Relaxed structures: Zn0.75Cd0.25S0.5Te0.5/Hg0.5Zn0.5S0.3125Se0.6875 on ZnSe(110)

Each layer is strained to the substrate's lattice, and an alloy is one quasirandom cell.

Bulk Zn0.75Cd0.25S0.5Te0.5, strained in its (110) plane (4 Cd, 8 S, 8 Te and 12 Zn atoms), relaxed in r2SCAN+rVV10:
32
Lattice="7.9861 0 0 0 11.294 0 0 0 8.5047" pbc="T T T"
Zn 7.811 0.125 1.092
Te 6.029 4.139 1.086
Zn 4.03 5.737 1.083
S 6.034 9.945 1.126
Te 1.96 9.957 1.095
Te 1.952 4.27 1.277
Zn 7.931 5.907 1.267
Zn 4.166 11.289 1.254
S 7.936 1.343 3.079
Zn 2.023 2.441 3.135
S 7.918 7.278 3.141
S 4.058 1.256 3.217
Te 4.054 7.197 3.183
Zn 6.118 8.74 3.154
Zn 5.982 2.639 3.271
Zn 1.857 8.55 3.31
Cd 7.797 5.736 5.128
Zn 4.024 11.136 5.112
Te 1.934 3.995 5.187
S 5.949 9.844 5.249
S 2.044 9.892 5.223
Cd 7.965 0.074 5.291
S 6.1 3.851 5.261
Cd 4.212 5.486 5.331
Zn 6.113 2.773 7.322
Zn 2.003 8.746 7.254
Te 4.1 1.159 7.403
S 7.813 1.229 7.545
Te 4.034 7.196 7.475
Te 7.946 7.2 7.481
Zn 5.986 8.879 7.468
Cd 1.842 2.694 7.577

Bulk Hg0.5Zn0.5S0.3125Se0.6875, strained in its (110) plane (8 Hg, 5 S, 11 Se and 8 Zn atoms), relaxed in r2SCAN+rVV10:
32
Lattice="7.9861 0 0 0 11.294 0 0 0 8.4419" pbc="T T T"
Se 2.09 9.968 1.029
Zn 3.996 0.111 1.118
S 5.93 3.901 1.075
Hg 7.941 0.183 1.152
S 2.009 4.021 1.191
Hg 7.908 5.447 1.181
Hg 3.988 5.626 1.17
Se 5.851 9.861 1.219
Zn 6.011 2.768 3.12
Se 3.973 1.431 3.165
Zn 1.974 2.84 3.192
Se 7.881 7.106 3.197
Hg 2.107 8.503 3.186
Zn 5.899 8.461 3.207
S 0.01 1.576 3.294
S 4.129 6.972 3.319
S 2.081 4.223 5.066
Zn 3.968 5.539 5.145
Se 5.982 10.005 5.1
Zn 4.019 0.134 5.238
Zn 7.912 0.201 5.167
Se 1.964 10.162 5.223
Se 5.829 3.994 5.257
Hg 7.889 5.578 5.341
Se 4.091 6.791 7.245
Se 7.905 1.444 7.263
Hg 2.088 2.975 7.277
Hg 2.177 8.554 7.252
Hg 6.03 8.651 7.336
Se 4.102 1.275 7.407
Zn 5.949 2.825 7.442
Se 0.069 6.99 7.497

A superlattice of the two layers (8 Cd, 16 Hg, 26 S, 22 Se, 16 Te and 40 Zn atoms), relaxed in r2SCAN:
128
Lattice="7.9861 0 0 0 11.294 0 0 0 33.8933" pbc="T T T"
Zn 4.024 5.725 0.864
Zn 7.824 0.209 1.074
Te 6.011 4.127 1.115
Zn 4.161 0.158 1.189
Te 1.973 4.222 1.152
S 6.014 10.077 1.242
Zn 7.945 5.843 1.304
Te 1.978 10.086 1.27
Te 4.045 7.209 3
S 7.934 1.399 3.096
Zn 2.025 2.485 3.095
S 7.916 7.31 3.121
S 4.056 1.313 3.235
Zn 6.095 8.763 3.196
Zn 5.973 2.681 3.317
Zn 1.869 8.553 3.382
Te 1.938 4.063 5.13
Cd 7.791 5.787 5.124
Zn 4.023 11.176 5.112
Cd 4.212 5.567 5.204
Cd 7.97 0.089 5.281
S 6.09 3.915 5.283
S 2.057 9.908 5.266
S 5.938 9.869 5.271
Zn 6.117 2.817 7.332
Zn 2.022 8.757 7.285
Te 4.097 1.218 7.389
Te 4.045 7.194 7.429
S 7.83 1.283 7.525
Cd 1.848 2.777 7.538
Te 7.948 7.237 7.475
Zn 5.976 8.903 7.483
Zn 7.832 0.168 9.572
Te 6.033 4.157 9.62
Zn 4.034 5.756 9.559
Te 1.978 10.001 9.595
S 6.041 9.994 9.614
Zn 4.179 0.051 9.734
Zn 7.936 5.919 9.733
Te 1.959 4.288 9.8
S 7.941 1.359 11.578
S 7.922 7.314 11.587
Zn 6.119 8.769 11.63
S 4.063 1.297 11.704
Zn 2.021 2.467 11.674
Te 4.054 7.225 11.664
Zn 5.999 2.657 11.822
Zn 1.858 8.583 11.79
Cd 7.808 5.683 13.485
Zn 4.016 11.188 13.589
S 2.053 9.919 13.707
S 5.954 9.906 13.705
Cd 0.004 0.144 13.83
Te 1.913 3.944 13.786
S 6.084 3.855 13.825
Cd 4.172 5.449 13.753
Zn 2.042 8.756 15.719
Te 7.961 7.227 15.785
Zn 5.929 8.798 15.795
Te 4.089 1.192 15.883
S 7.873 1.353 16.03
Zn 6.096 2.799 15.959
Te 4.002 7.101 15.964
Cd 1.913 2.803 16.314
Se 2.05 9.908 17.88
S 6.009 3.911 18.043
Hg 7.889 5.641 18.014
Se 5.878 9.73 18.113
Zn 4.022 11.257 18.182
Hg 7.898 0.096 18.301
Hg 4.072 5.593 18.27
S 1.964 4.141 18.394
Hg 2.081 8.436 20.045
Se 3.975 1.402 20.146
Zn 6.014 2.763 20.089
Se 7.867 7.042 20.235
Zn 5.907 8.415 20.185
S 0.008 1.56 20.342
Zn 1.973 2.832 20.291
S 4.12 6.966 20.412
Se 5.982 9.977 22.077
Se 1.978 10.111 22.128
Zn 4.022 0.11 22.23
Zn 7.924 0.145 22.193
S 2.101 4.173 22.172
Zn 3.968 5.523 22.23
Se 5.821 3.957 22.255
Hg 7.901 5.51 22.389
Hg 2.154 8.552 24.188
Se 7.902 1.364 24.297
Se 4.081 6.792 24.297
Hg 6.038 8.63 24.322
Se 4.114 1.208 24.422
Zn 5.956 2.765 24.43
Hg 2.083 2.879 24.357
Se 0.069 6.962 24.524
S 5.95 3.861 26.5
Se 2.094 9.917 26.46
Zn 4.009 0.047 26.587
Hg 3.996 5.568 26.63
Hg 7.946 0.128 26.659
S 1.989 4.002 26.653
Hg 7.896 5.461 26.692
Se 5.864 9.8 26.688
Zn 6.013 2.723 28.537
Se 3.971 1.391 28.629
Zn 1.972 2.809 28.63
Hg 2.104 8.466 28.625
Se 7.881 7.059 28.742
Zn 5.901 8.414 28.693
S 0.01 1.535 28.784
S 4.126 6.936 28.755
S 2.08 4.216 30.483
Zn 7.916 0.109 30.629
Se 5.843 4.006 30.648
Zn 3.966 5.546 30.611
Se 5.97 9.944 30.601
Zn 4.018 0.087 30.707
Se 1.973 10.092 30.693
Hg 7.916 5.566 30.947
Hg 1.997 2.895 32.635
Zn 5.963 2.763 32.738
Se 4.062 6.885 32.652
Se 7.868 1.295 32.768
Se 4.087 1.257 32.872
Hg 2.109 8.628 32.863
Hg 6.004 8.735 32.954
Se 0.012 7.019 33.084
